Relaxed structures from a DFT study of interstitial O near the interface of amorphous HfO2 on amorphous InGaZnO4

They can include metastable forms and reference structures, such as a clean host or a free molecule. Learned potentials proposed many of the starting structures, and made any amorphous part.

A periodic cell (Ga20Hf40In20O161Zn20, charge +1, net moment 1 μB), relaxed in r2SCAN:
261
Lattice="11 0 0 0 11 0 0 0 26.3517" pbc="T T T"
O 7.873 1.038 0.056
O 6.058 8.393 0.107
In 1.732 9.312 0.226
O 4.384 5.702 0.44
O 5.188 0.081 0.462
Ga 0.889 4.335 0.719
O 3.444 8.264 0.67
In 9.533 2.167 0.879
O 10.4 5.603 0.894
Zn 5.249 2.02 0.989
O 0.218 7.968 1.117
O 7.637 9.772 1.534
Zn 6.988 7.503 1.597
O 7.19 5.429 1.69
In 4.854 9.562 1.819
O 0.764 10.293 1.849
In 1.902 1.042 1.902
In 9.709 9.566 1.852
O 0.771 2.839 1.983
O 1.852 5.355 2.003
Zn 7.28 0.596 2.064
O 3.676 2.159 2.193
Ga 9.006 5.513 2.229
In 3.646 6.595 2.204
O 8.796 7.455 2.305
O 6.631 2.422 2.358
Ga 0.659 6.769 2.467
O 9.272 0.858 2.63
O 9.239 3.666 2.629
O 5.364 7.743 2.789
O 3.224 10.448 2.835
Zn 2.969 3.772 2.915
Zn 6.189 4.21 2.879
O 2.001 7.816 3.131
O 5.865 10.857 3.395
O 4.524 4.886 3.485
O 10.468 5.935 3.646
Ga 1.641 9.608 3.563
Zn 4.262 0.949 3.701
Zn 8.165 2.458 3.833
In 0.121 3.854 3.774
O 10.342 9.295 3.921
O 1.248 0.621 4.083
O 7.668 5.989 4.543
In 9.13 7.608 4.512
In 10.214 0.384 4.566
O 2.004 3.985 4.605
In 5.795 7.166 4.751
Ga 6.861 10.374 4.833
O 6.809 3.256 5.041
O 3.685 6.805 4.986
O 7.297 8.643 4.993
O 8.196 0.673 5.211
O 10.203 2.641 5.169
O 3.77 1.756 5.382
O 2.084 9.423 5.429
In 3.651 4.791 5.579
Ga 7.278 4.802 5.892
In 2.057 0.627 6.056
Zn 5.466 2.161 6.052
Ga 3.026 8.016 6.149
O 6.007 0.097 6.322
O 5.647 5.572 6.352
O 9.937 7.533 6.47
O 10.995 10.741 6.47
O 4.792 8.467 6.72
Zn 0.422 8.805 6.725
Ga 10.662 3.067 6.903
Ga 7.767 0.989 7.057
O 0.102 4.776 7.404
O 8.356 4.908 7.394
O 1.837 7.452 7.423
Ga 4.923 10.141 7.464
O 1.034 1.944 7.556
O 3.262 4.467 7.624
Ga 9.79 6.102 7.561
O 9.221 2.181 7.74
O 6.496 2.25 7.705
Zn 5.633 6.978 7.714
O 3.188 10.726 7.661
O 8.484 10.593 8.033
Zn 1.745 5.637 8.117
In 10.428 0.395 8.382
O 7.25 7.287 8.704
In 7.84 3.476 8.913
O 0.646 9.571 8.854
Zn 2.201 2.433 8.974
O 5.778 10.41 9.054
O 4.549 6.5 9.249
Ga 2.413 10.094 9.242
Ga 4.258 4.6 9.262
O 10.306 6.651 9.315
In 7.626 9.209 9.258
Zn 5.54 1.4 9.407
O 4.043 2.747 9.572
O 6.14 4.529 10.008
Ga 10.953 8.308 10.018
O 3.629 8.967 10.033
O 2.237 0.664 10.117
O 2.431 5.465 10.124
O 10.004 0.891 10.331
O 7.174 2.017 10.29
Ga 3.195 7.185 10.529
O 9.042 3.966 10.605
In 6.357 6.626 10.561
O 9.352 8.993 10.619
O 1.39 2.921 10.777
Ga 9.646 5.696 10.772
O 1.398 7.886 11.111
O 6.552 8.812 11.099
Ga 4.964 9.871 11.09
O 5.109 0.698 11.303
Zn 0.616 1.205 11.263
In 8.254 0.677 11.365
In 3.445 1.895 11.542
O 8.195 6.419 11.631
Zn 6.717 3.381 11.691
Ga 1.7 4.498 11.659
O 10.983 5.248 11.945
O 4.569 6.776 11.887
O 1.269 10.498 12.125
O 3.46 3.954 12.18
In 9.754 3.289 12.531
In 8.566 8.4 12.525
O 0.258 9.825 12.689
O 4.292 9.461 12.78
O 7.856 2.154 12.923
Ga 4.447 5.261 12.91
Ga 1.123 8.097 12.981
O 8.231 10.485 13.017
O 10.743 1.576 13.097
O 6.171 4.54 13.162
O 2.745 1.133 13.351
O 2.055 6.517 13.446
O 10.405 7.463 13.416
Zn 5.513 8.264 13.517
O 1.084 3.857 13.595
Zn 7.712 5.806 13.778
O 7.215 7.64 13.86
Zn 10.069 10.897 13.917
O 9.329 4.628 14.044
Zn 3.301 10.348 14.116
Hf 0.197 5.67 14.194
Hf 1.403 2.086 14.486
O 1.884 8.791 14.64
Hf 7.314 1.03 14.685
O 4.263 5.524 14.747
O 5.577 2.266 15.102
Hf 2.994 7.116 15.301
O 4.695 8.219 15.336
O 0.547 0.271 15.402
Hf 5.651 4.243 15.442
O 8.822 10.918 15.452
O 8.331 2.401 15.748
O 7.309 5.236 15.737
O 5.979 10.829 15.713
O 2.808 2.619 15.867
O 0.017 2.773 15.925
O 1.618 5.646 15.857
O 10.166 6.012 15.956
O 3.213 10.761 16.012
Hf 9.154 4.272 16.26
Hf 4.45 1.249 16.546
Hf 9.927 1.156 16.592
Hf 1.283 9.754 16.692
Hf 5.838 9.03 16.795
O 7.504 8.024 16.932
O 2.376 7.875 17.121
O 10.789 8.267 17.122
O 5.328 4.282 17.356
Hf 1.731 3.361 17.508
Hf 0.579 6.425 17.482
O 10.857 4.331 17.673
O 10.488 10.621 17.796
O 5.07 7.407 17.911
O 5.817 1.47 18.022
O 8.274 4.601 18.01
Hf 9.024 8.744 18.139
Hf 6.737 6.109 18.163
O 9.29 1.971 18.316
O 3.434 2.269 18.27
O 2.213 10.277 18.332
O 5.061 9.935 18.498
O 7.932 10.391 18.529
O 2.094 5.149 18.567
O 0.987 1.995 18.688
Hf 3.52 8.5 19.015
Hf 5.192 3.206 19.162
O 8.113 7.181 19.212
Hf 9.821 3.753 19.338
O 10.569 6.133 19.332
Hf 6.297 0.254 19.743
Hf 9.672 0.392 19.654
Hf 2.534 0.836 19.694
O 5.83 5.286 19.71
O 1.64 7.766 19.671
O 9.972 9.004 19.953
O 6.822 2.483 20.158
O 4.54 1.265 20.368
Hf 1.372 5.765 20.395
O 0.52 0.168 20.62
O 8.631 4.755 20.571
O 2.981 9.917 20.599
O 0.41 4.034 20.739
O 4.246 7.59 20.65
O 9.69 2.175 20.774
O 4.147 3.825 20.794
O 8.094 0.159 20.906
Hf 9.245 6.663 20.939
Hf 0.782 9.12 21.045
O 2.26 1.998 21.386
O 5.971 9.918 21.428
Hf 4.668 5.716 21.595
Hf 7.499 3.521 21.741
O 0.152 7.03 21.751
Hf 0.374 2.225 21.886
O 7.895 7.824 21.854
O 2.542 5.933 21.996
Hf 4.11 2.325 22.326
O 6.511 5.197 22.289
Hf 4.174 9.214 22.252
Hf 7.888 9.774 22.389
O 2.076 8.684 22.597
O 10.067 9.55 22.558
O 4.017 0.211 22.834
O 6.141 2.4 22.875
O 8.962 5.665 22.88
O 5.085 7.38 23.085
O 4.148 4.284 23.213
O 8.686 2.908 23.261
O 0.611 0.805 23.453
O 0.394 3.388 23.525
Hf 1.527 6.964 23.467
Hf 7.246 6.721 23.567
O 8.511 0.114 24.003
O 7.255 8.755 24.114
O 3.257 2.108 24.292
Hf 9.689 4.411 24.353
Hf 10.39 10.412 24.369
O 3.954 9.255 24.508
O 6.117 0.291 24.558
Hf 7.296 1.986 24.586
O 0.09 6.015 24.603
O 2.949 6.335 24.709
Hf 4.12 0.23 24.864
O 5.888 5.829 24.884
O 0.61 8.619 24.879
Hf 1.201 2.055 25.007
Hf 4.011 4.34 25.18
O 8.477 6.333 25.284
Hf 4.578 7.412 25.32
O 8.25 3.584 25.634
O 5.577 3.048 25.715
Hf 7.267 10.015 25.789
O 10.785 0.802 25.916
O 10.753 3.346 25.927
Hf 10.151 7.267 25.872
O 9.3 9.246 25.901
O 2.269 3.679 26.009
O 2.379 0.381 26.11
Zn 6.881 4.844 26.234

A periodic cell (Ga20Hf40In20O161Zn20, charge +1, net moment 1 μB), relaxed in r2SCAN:
261
Lattice="11 0 0 0 11 0 0 0 26.3517" pbc="T T T"
O 7.865 1.036 0.06
O 6.042 8.395 0.128
In 1.719 9.309 0.228
O 4.381 5.699 0.444
O 5.171 0.086 0.476
Ga 0.888 4.322 0.72
O 3.433 8.265 0.666
In 9.528 2.171 0.862
O 10.411 5.611 0.898
Zn 5.223 2.027 0.989
O 0.187 7.981 1.12
O 7.623 9.776 1.545
Zn 6.951 7.488 1.612
O 7.175 5.427 1.679
In 4.833 9.559 1.826
In 1.895 1.034 1.901
In 9.685 9.563 1.855
O 0.745 10.291 1.866
Zn 7.253 0.611 2.036
O 0.752 2.824 1.985
O 1.837 5.33 2.019
O 3.662 2.143 2.213
Ga 8.993 5.509 2.198
In 3.627 6.585 2.195
O 8.771 7.447 2.293
O 6.609 2.443 2.351
Ga 0.636 6.754 2.444
O 9.249 0.884 2.621
O 9.229 3.673 2.621
O 5.328 7.738 2.82
Zn 2.954 3.763 2.922
Zn 6.163 4.234 2.876
O 3.209 10.42 2.888
O 1.989 7.804 3.085
O 5.854 10.875 3.38
O 4.497 4.882 3.494
Ga 1.595 9.583 3.549
O 10.446 5.941 3.64
Zn 4.243 0.941 3.723
Zn 8.121 2.482 3.799
In 0.106 3.87 3.768
O 10.277 9.32 3.95
O 1.25 0.616 4.092
In 10.199 0.457 4.529
In 9.075 7.586 4.479
O 1.984 3.927 4.62
O 7.605 5.994 4.555
In 5.731 7.173 4.793
Ga 6.881 10.383 4.793
O 6.797 3.26 5.041
O 3.575 6.734 5.02
O 7.279 8.648 4.973
O 8.195 0.692 5.21
O 10.21 2.688 5.198
O 3.763 1.765 5.412
O 1.828 9.263 5.422
In 3.629 4.721 5.602
Ga 7.25 4.804 5.908
Zn 5.486 2.147 6.044
In 2.009 0.701 6.063
Ga 2.966 8.012 6.115
O 6.009 0.101 6.275
O 5.599 5.539 6.362
O 9.93 7.489 6.432
Zn 0.144 8.961 6.536
O 10.939 10.903 6.471
O 4.804 8.416 6.601
Ga 10.674 3.11 6.931
Ga 7.797 0.986 7.061
Ga 4.918 10.108 7.348
O 0.124 4.832 7.449
O 8.355 4.888 7.394
O 3.114 10.457 7.423
O 1.054 1.994 7.598
Ga 9.753 6.112 7.599
O 6.505 2.227 7.701
O 3.228 4.413 7.656
Zn 5.513 6.938 7.743
O 2.122 7.594 7.727
O 9.25 2.192 7.773
O 8.474 10.622 8.101
Zn 1.774 5.646 8.211
In 10.44 0.425 8.467
O 7.164 7.286 8.676
Ga 2.317 9.315 8.719
O 0.418 9.429 8.686
In 7.832 3.432 8.923
O 5.678 10.368 8.971
Zn 2.159 2.443 9.054
Ga 4.297 4.476 9.26
O 4.508 6.354 9.283
In 7.507 9.214 9.255
Zn 5.558 1.318 9.419
O 10.189 6.672 9.352
O 2.184 0.185 9.594
O 4.02 2.632 9.587
O 3.603 8.774 9.931
O 6.15 4.448 10.009
Ga 10.805 8.349 10.068
O 2.344 5.356 10.171
O 7.215 1.893 10.274
O 10.185 0.945 10.439
O 8.954 3.952 10.648
In 6.326 6.601 10.557
Ga 3.119 7.067 10.598
O 9.211 9.099 10.627
Ga 9.606 5.671 10.807
O 2.341 0.004 10.918
O 1.527 2.593 10.931
O 1.318 7.907 11.044
O 6.411 8.775 11.07
Ga 4.79 9.78 11.052
O 5.043 0.6 11.262
In 8.377 0.61 11.363
O 8.169 6.452 11.631
Zn 0.646 0.74 11.714
In 3.527 1.893 11.688
Zn 6.803 3.351 11.68
Ga 1.685 4.314 11.673
O 10.974 5.128 11.906
O 4.54 6.736 11.888
O 3.516 3.937 12.161
In 9.755 3.248 12.547
In 8.56 8.443 12.574
O 0.272 9.999 12.589
O 4.131 9.382 12.753
O 7.892 2.144 12.889
Ga 4.486 5.238 12.919
Ga 1.05 8.352 12.939
O 6.201 4.526 13.147
O 8.111 10.502 13.051
O 10.74 1.6 13.257
O 10.386 7.489 13.332
O 2.673 1.057 13.39
O 2 6.714 13.428
Zn 5.476 8.28 13.461
O 1.194 3.913 13.593
Zn 7.718 5.817 13.758
O 7.17 7.645 13.845
O 9.36 4.652 14.02
Zn 10.242 10.708 14.001
Hf 0.228 5.739 14.135
Zn 3.262 10.313 14.171
Hf 1.438 2.135 14.529
Hf 7.408 0.978 14.65
O 4.258 5.532 14.734
O 1.82 8.869 14.737
O 5.642 2.265 15.071
Hf 2.975 7.161 15.263
O 4.689 8.248 15.307
Hf 5.658 4.241 15.427
O 8.946 10.891 15.433
O 0.656 0.336 15.528
O 8.424 2.381 15.716
O 7.324 5.224 15.708
O 6.072 10.838 15.722
O 1.636 5.682 15.817
O 2.879 2.656 15.876
O 0.076 2.82 15.946
O 10.198 6.035 15.916
O 3.328 10.751 16.067
Hf 9.189 4.291 16.222
Hf 4.516 1.27 16.537
Hf 9.99 1.178 16.597
Hf 1.295 9.751 16.729
Hf 5.832 9.04 16.774
O 7.514 8.062 16.925
O 2.393 7.869 17.133
O 10.796 8.275 17.139
O 5.36 4.264 17.348
Hf 1.764 3.37 17.517
Hf 0.599 6.433 17.458
O 10.882 4.36 17.665
O 10.479 10.621 17.835
O 5.081 7.404 17.895
O 5.845 1.466 18.04
O 8.302 4.627 17.977
Hf 9.031 8.765 18.145
Hf 6.742 6.115 18.155
O 9.318 2 18.313
O 3.46 2.274 18.281
O 2.243 10.271 18.359
O 5.098 9.919 18.521
O 2.114 5.162 18.561
O 7.955 10.416 18.567
O 1.012 1.993 18.677
Hf 3.539 8.501 19.013
Hf 5.211 3.21 19.165
O 8.107 7.193 19.201
Hf 9.827 3.796 19.322
O 10.582 6.137 19.326
Hf 9.659 0.432 19.656
Hf 2.552 0.842 19.693
O 5.834 5.29 19.7
O 1.655 7.777 19.682
Hf 6.305 0.247 19.755
O 9.971 8.935 19.981
O 6.839 2.495 20.166
O 4.554 1.268 20.38
Hf 1.382 5.777 20.386
O 0.502 0.174 20.621
O 8.629 4.788 20.554
O 2.99 9.922 20.617
O 0.428 4.038 20.727
O 4.258 7.59 20.652
O 9.677 2.216 20.776
O 4.156 3.825 20.794
O 8.101 0.17 20.935
Hf 9.255 6.703 20.918
Hf 0.787 9.125 21.043
O 2.266 1.994 21.391
O 5.977 9.917 21.444
Hf 4.674 5.715 21.589
Hf 7.532 3.529 21.736
O 0.162 7.027 21.756
Hf 0.377 2.239 21.875
O 7.888 7.825 21.862
O 2.551 5.932 21.994
Hf 4.12 2.326 22.324
O 6.513 5.193 22.288
Hf 4.175 9.216 22.253
Hf 7.885 9.774 22.399
O 2.075 8.687 22.605
O 10.06 9.546 22.573
O 4.022 0.214 22.841
O 6.157 2.407 22.877
O 8.963 5.657 22.873
O 5.083 7.376 23.09
O 4.149 4.28 23.213
O 8.702 2.902 23.267
O 0.602 0.811 23.451
O 0.404 3.396 23.521
Hf 1.531 6.96 23.456
Hf 7.246 6.713 23.561
O 8.504 0.117 24.012
O 7.247 8.749 24.127
O 3.256 2.107 24.299
Hf 9.69 4.419 24.346
Hf 10.388 10.417 24.368
O 3.955 9.254 24.509
O 6.111 0.291 24.57
Hf 7.302 1.98 24.576
O 0.094 6.02 24.603
O 2.949 6.331 24.713
Hf 4.115 0.229 24.867
O 5.888 5.829 24.887
O 0.602 8.627 24.882
Hf 1.198 2.06 24.998
Hf 4.004 4.341 25.177
O 8.483 6.325 25.279
Hf 4.578 7.412 25.312
O 8.252 3.578 25.636
O 5.572 3.057 25.724
Hf 7.258 10.01 25.794
O 10.786 0.809 25.921
O 10.754 3.353 25.921
Hf 10.145 7.275 25.859
O 9.29 9.252 25.905
O 2.273 3.67 26.02
O 2.373 0.372 26.123
Zn 6.86 4.816 26.23

A periodic cell (Ga20Hf40In20O161Zn20, charge +2), relaxed in r2SCAN:
261
Lattice="11 0 0 0 11 0 0 0 26.3517" pbc="T T T"
O 7.816 1.013 0.095
O 6.019 8.39 0.132
In 1.704 9.308 0.22
O 4.359 5.707 0.449
O 5.162 0.085 0.458
Ga 0.858 4.347 0.723
O 3.409 8.257 0.681
In 9.482 2.191 0.879
O 10.356 5.598 0.9
Zn 5.2 2.03 0.991
O 0.196 7.966 1.123
Zn 6.974 7.529 1.617
O 7.586 9.773 1.573
O 7.162 5.439 1.716
In 4.811 9.56 1.81
O 0.748 10.297 1.85
In 1.868 1.052 1.891
In 9.695 9.587 1.85
Zn 7.233 0.604 2.037
O 0.758 2.862 1.998
O 1.834 5.377 1.993
O 3.647 2.156 2.192
In 3.634 6.598 2.242
O 6.634 2.425 2.325
Ga 8.983 5.519 2.255
O 8.778 7.472 2.289
Ga 0.648 6.784 2.476
O 9.231 0.85 2.623
O 9.216 3.669 2.652
O 5.352 7.76 2.8
O 3.209 10.455 2.841
Zn 2.922 3.772 2.894
Zn 6.194 4.2 2.922
O 1.98 7.833 3.148
O 5.859 10.899 3.369
O 4.501 4.851 3.461
O 10.447 5.951 3.644
Ga 1.623 9.626 3.573
Zn 4.222 0.953 3.706
In 0.101 3.865 3.793
Zn 8.168 2.445 3.853
O 10.322 9.308 3.919
O 1.236 0.628 4.086
O 7.676 6.003 4.521
In 9.13 7.623 4.522
In 10.209 0.388 4.585
O 1.988 3.997 4.599
In 5.796 7.194 4.764
Ga 6.857 10.395 4.804
O 3.678 6.792 4.932
O 6.777 3.28 5.004
O 7.298 8.669 4.978
O 8.185 0.692 5.207
O 10.197 2.638 5.186
O 3.755 1.758 5.388
O 2.077 9.438 5.437
In 3.666 4.776 5.548
Ga 7.286 4.816 5.874
Zn 5.458 2.161 6.047
In 2.038 0.639 6.077
Ga 2.997 7.99 6.097
O 5.992 0.097 6.292
O 5.656 5.593 6.311
O 9.925 7.543 6.479
O 10.986 10.767 6.489
O 4.771 8.444 6.685
Zn 0.407 8.819 6.748
Ga 10.653 3.064 6.925
Ga 7.779 0.97 7.063
O 0.105 4.774 7.401
O 8.383 4.863 7.355
O 1.842 7.436 7.4
Ga 4.895 10.129 7.401
O 1.021 1.938 7.603
O 3.319 4.489 7.585
Ga 9.785 6.096 7.559
O 6.499 2.229 7.695
Zn 5.578 6.949 7.716
O 3.186 10.751 7.69
O 9.22 2.16 7.755
O 8.518 10.591 8.038
Zn 1.772 5.606 8.062
In 10.442 0.417 8.445
O 7.264 7.205 8.624
O 0.623 9.547 8.812
In 7.848 3.458 8.913
O 5.839 10.374 8.955
Zn 2.078 2.279 9.134
In 7.734 9.101 9.17
Ga 2.397 10.001 9.215
Ga 4.247 4.512 9.262
O 4.58 6.428 9.28
O 10.294 6.67 9.3
Zn 5.563 1.425 9.376
O 3.984 2.643 9.522
O 3.679 8.885 9.902
O 6.148 4.449 9.98
Ga 10.964 8.305 10.032
O 2.449 5.394 10.079
O 2.189 0.456 10.267
O 7.212 1.94 10.287
O 10.11 0.946 10.425
O 9.084 3.957 10.549
In 6.41 6.554 10.521
Ga 3.197 7.135 10.497
O 9.366 9.037 10.597
Ga 5.114 9.824 10.7
Ga 9.696 5.677 10.755
O 1.414 2.735 10.935
O 1.448 7.873 11.036
O 6.605 8.738 10.984
O 5.104 0.604 11.195
In 8.331 0.605 11.379
Zn 0.681 0.609 11.525
In 3.442 1.781 11.547
Ga 1.776 4.401 11.591
O 8.247 6.427 11.588
Zn 6.802 3.303 11.71
O 0.062 5.192 11.879
O 4.593 6.803 11.903
O 3.604 3.907 12.024
In 9.928 3.192 12.393
In 8.66 8.459 12.558
O 4.558 9.459 12.558
O 0.414 9.987 12.6
O 3.217 9.509 12.76
O 8.048 2.159 12.877
Ga 4.483 5.227 12.855
Ga 1.133 8.336 12.927
O 6.208 4.525 13.094
O 8.123 10.484 13.065
O 10.994 1.618 13.201
O 10.456 7.488 13.295
O 2.899 1.074 13.438
O 1.388 4.034 13.534
O 2.059 6.775 13.506
Zn 5.542 8.041 13.488
Zn 7.811 5.734 13.605
O 7.286 7.574 13.797
O 9.457 4.588 13.929
Hf 0.254 5.732 14.096
Zn 10.573 10.787 14.061
Hf 1.621 2.278 14.412
Zn 2.949 10.408 14.505
Hf 7.648 0.968 14.679
O 4.255 5.552 14.671
O 1.715 8.834 14.939
O 5.864 2.292 15.075
O 4.636 8.271 15.174
Hf 5.642 4.253 15.376
Hf 2.949 7.127 15.359
O 9.262 10.994 15.419
O 0.93 0.313 15.62
O 7.315 5.224 15.574
O 8.67 2.406 15.753
O 3.099 2.73 15.816
O 10.202 6.048 15.846
O 6.376 10.867 15.79
O 0.367 2.848 15.877
O 1.645 5.59 15.859
Hf 9.105 4.369 16.167
O 3.815 10.657 16.181
Hf 4.681 1.377 16.526
Hf 10.258 1.299 16.692
Hf 5.649 9.179 16.727
Hf 1.06 9.612 16.856
O 7.322 8.121 16.981
O 2.235 7.801 17.213
O 10.611 8.184 17.23
O 5.388 4.302 17.319
Hf 1.821 3.4 17.417
Hf 0.51 6.36 17.457
O 10.798 4.297 17.613
O 4.882 7.425 17.792
O 8.22 4.72 17.927
O 10.409 10.592 17.873
O 5.864 1.502 18.093
Hf 6.611 6.187 18.131
Hf 8.872 8.768 18.191
O 9.308 2.003 18.344
O 3.458 2.336 18.281
O 2.223 10.225 18.309
O 1.01 1.864 18.37
O 2.031 5.157 18.567
O 5.077 9.891 18.61
O 7.891 10.451 18.664
Hf 3.448 8.496 19.023
Hf 5.185 3.266 19.18
O 7.987 7.206 19.226
Hf 9.732 3.843 19.307
O 10.505 6.081 19.325
Hf 2.502 0.84 19.627
Hf 9.533 0.463 19.68
O 5.711 5.367 19.682
O 1.573 7.783 19.739
Hf 6.229 0.237 19.818
O 9.873 8.858 20.025
O 6.784 2.558 20.209
O 4.495 1.278 20.377
Hf 1.31 5.766 20.395
O 8.529 4.824 20.533
O 0.408 0.198 20.577
O 2.903 9.956 20.616
O 0.382 3.992 20.666
O 4.188 7.618 20.674
O 9.579 2.262 20.809
O 4.099 3.842 20.794
Hf 9.187 6.727 20.91
O 8.02 0.211 21.017
Hf 0.694 9.141 21.067
O 2.197 1.989 21.326
O 5.917 9.907 21.489
Hf 4.607 5.731 21.594
Hf 7.52 3.548 21.779
O 0.085 6.993 21.778
Hf 0.313 2.231 21.866
O 7.838 7.821 21.899
O 2.484 5.928 22
Hf 4.057 2.333 22.301
O 6.442 5.201 22.284
Hf 4.095 9.219 22.255
Hf 7.831 9.776 22.439
O 2.001 8.686 22.609
O 10.014 9.556 22.585
O 3.958 0.221 22.835
O 6.096 2.428 22.895
O 8.88 5.591 22.878
O 5.024 7.375 23.11
O 4.085 4.287 23.206
O 8.642 2.876 23.334
O 0.555 0.807 23.45
O 0.344 3.394 23.511
Hf 1.466 6.955 23.463
Hf 7.193 6.699 23.565
O 8.457 0.082 24.065
O 7.197 8.732 24.15
O 3.203 2.12 24.281
Hf 9.636 4.409 24.382
Hf 10.355 10.415 24.393
O 3.893 9.263 24.521
O 6.068 0.283 24.552
Hf 7.215 2 24.603
O 0.032 6.018 24.614
O 2.898 6.336 24.725
Hf 4.067 0.243 24.856
O 5.827 5.807 24.893
O 0.551 8.623 24.896
Hf 1.152 2.068 24.993
Hf 3.963 4.337 25.165
O 8.429 6.315 25.289
Hf 4.525 7.415 25.318
O 5.527 3.038 25.712
O 8.202 3.572 25.697
Hf 7.218 10.009 25.786
O 10.739 0.817 25.928
O 10.721 3.352 25.933
Hf 10.102 7.263 25.895
O 9.251 9.245 25.948
O 2.231 3.682 26.011
O 2.338 0.386 26.108
Zn 6.843 4.866 26.259
